Relaxed surfaces of P24Ru18Ca9Ni6K2 (P4mm)

Miller indices refer to the conventional cell with roughly a = 4.0 Å, c = 59.8 Å. A slab's termination, or an adsorbate's site, needn't be the most stable one. Unless it was free, the lattice is the bulk crystal's, which may come from another functional.

A (103) slab (27 Ca, 6 K, 18 Ni, 72 P and 54 Ru atoms), relaxed in r2SCAN with the first 63 atoms held:
177
Lattice="4.0181 0 0 0 61.4695 0 0 0 27.2605" pbc="T T F"
P 2.009 27.806 11.499
P 2.009 48.801 11.6
K 0 18.665 11.72
K 0 39.659 11.821
P 2.009 9.522 11.94
P 2.009 30.18 11.974
P 2.009 51.171 12.074
Ru 2.009 0.618 12.209
Ni 0 10.603 12.157
Ru 0 31.336 12.205
Ru 2.009 21.774 12.342
Ru 0 52.325 12.305
P 0 1.697 12.424
Ru 2.009 42.766 12.442
Ca 2.009 12.801 12.596
P 0 22.893 12.566
Ca 2.009 33.77 12.692
P 0 43.885 12.666
Ca 2.009 54.816 12.803
P 0 4.499 12.985
P 0 25.254 13.038
Ru 0 15.163 13.068
P 0 46.246 13.138
Ru 2.009 5.604 13.206
Ru 0 36.16 13.17
P 2.009 16.269 13.29
Ni 2.009 26.332 13.253
Ru 0 57.31 13.302
P 2.009 37.273 13.393
Ni 2.009 47.326 13.354
P 2.009 58.412 13.522
Ca 0 8.002 13.685
Ca 0 28.533 13.694
Ca 0 49.533 13.795
P 2.009 60.592 13.958
Ni 2.009 10.209 14.127
P 2.009 20.275 14.091
Ru 0 0.224 14.179
Ru 2.009 30.942 14.175
P 2.009 41.265 14.191
P 0 11.289 14.343
Ru 0 21.38 14.312
Ru 2.009 51.931 14.275
P 0 32.057 14.398
Ru 0 42.372 14.412
P 0 53.035 14.496
Ca 2.009 2.719 14.678
P 0 13.65 14.815
Ca 2.009 23.741 14.784
P 0 34.67 14.921
Ca 2.009 44.734 14.885
Ru 2.009 14.769 15.038
Ru 2.009 35.766 15.14
P 0 55.837 15.056
Ru 0 5.21 15.176
Ni 0 25.938 15.223
Ni 0 46.932 15.324
Ru 2.009 56.916 15.272
P 2.009 6.364 15.407
P 2.009 27.018 15.439
P 2.009 48.014 15.54
K 0 17.877 15.66
K 0 38.871 15.761
P 2.009 10.651 8.033
K 0 19.448 7.963
P 2.009 31.075 8.019
K 0 40.424 8.073
P 2.009 52.078 8.115
Ru 0 32.087 8.34
Ru 2.009 1.662 8.39
Ru 0 53.112 8.432
Ni 0 11.322 8.543
Ca 2.009 13.634 8.52
Ru 2.009 22.696 8.487
P 0 2.715 8.562
P 0 23.793 8.617
Ca 2.009 34.597 8.629
Ru 2.009 43.686 8.587
P 0 44.782 8.716
Ca 2.009 55.654 8.912
P 0 5.114 9.018
P 2.009 16.954 9.129
P 0 26.061 9.059
Ru 0 15.943 9.154
P 2.009 37.916 9.231
P 0 47.048 9.16
Ru 2.009 6.148 9.325
Ru 0 36.902 9.256
Ru 0 58.186 9.443
Ca 0 8.711 9.532
Ca 0 29.254 9.462
P 2.009 59.251 9.52
Ni 2.009 26.87 9.584
Ca 0 50.249 9.554
Ni 2.009 47.861 9.686
P 2.009 0.019 9.95
P 2.009 21.134 10.104
Ru 0 1.111 10.238
P 2.009 42.124 10.205
Ni 2.009 11.067 10.267
Ru 2.009 31.742 10.251
Ru 2.009 52.713 10.344
Ru 0 22.206 10.355
P 0 12.121 10.523
P 0 32.864 10.459
Ru 0 43.197 10.456
P 0 53.839 10.564
Ca 2.009 3.498 10.748
P 0 14.487 10.867
Ca 2.009 24.484 10.867
P 0 35.46 10.981
Ca 2.009 45.476 10.968
Ru 2.009 15.592 11.077
P 0 56.699 11.095
Ru 0 5.957 11.223
Ni 0 26.783 11.235
Ru 2.009 36.568 11.179
Ni 0 47.782 11.333
Ru 2.009 57.773 11.324
P 2.009 7.098 11.386
P 2.009 8.7 15.815
P 2.009 29.43 15.975
Ni 0 9.724 16.117
P 2.009 50.439 16.094
Ru 0 30.56 16.151
Ru 2.009 61.23 16.156
Ru 2.009 20.989 16.3
Ru 0 51.579 16.257
P 0 0.834 16.386
Ru 2.009 41.982 16.401
Ca 2.009 12.043 16.506
P 0 22.099 16.502
Ca 2.009 32.95 16.64
P 0 43.093 16.602
Ca 2.009 54.038 16.732
P 0 3.694 16.915
P 0 24.434 16.86
Ru 0 14.29 17.021
P 0 45.43 16.962
Ru 2.009 4.82 17.137
Ni 2.009 25.477 17.117
Ru 0 35.25 17.119
Ni 2.009 46.477 17.214
Ru 0 56.424 17.242
P 2.009 15.34 17.302
P 2.009 36.308 17.41
P 2.009 57.515 17.53
Ni 2.009 9.629 17.746
Ca 0 7.276 17.93
Ca 0 27.821 17.857
Ca 0 48.837 17.947
P 2.009 59.753 17.96
Ru 0 60.817 18.038
Ru 2.009 30.327 18.054
P 2.009 19.63 18.162
Ru 0 20.63 18.219
Ru 2.009 51.39 18.156
P 0 10.427 18.294
P 2.009 40.625 18.264
Ru 0 41.626 18.32
P 0 31.341 18.39
P 0 52.422 18.463
Ca 2.009 1.878 18.572
P 0 12.679 18.722
Ni 0 25.231 18.843
P 0 33.648 18.82
Ru 2.009 13.765 18.902
Ca 2.009 22.953 18.863
Ni 0 46.239 18.941
P 0 54.821 18.918
Ru 0 4.415 19.048
Ru 2.009 34.734 19
Ca 2.009 43.957 18.96
Ru 2.009 55.873 19.091
P 2.009 5.447 19.368
P 2.009 25.908 19.355
P 2.009 46.92 19.447
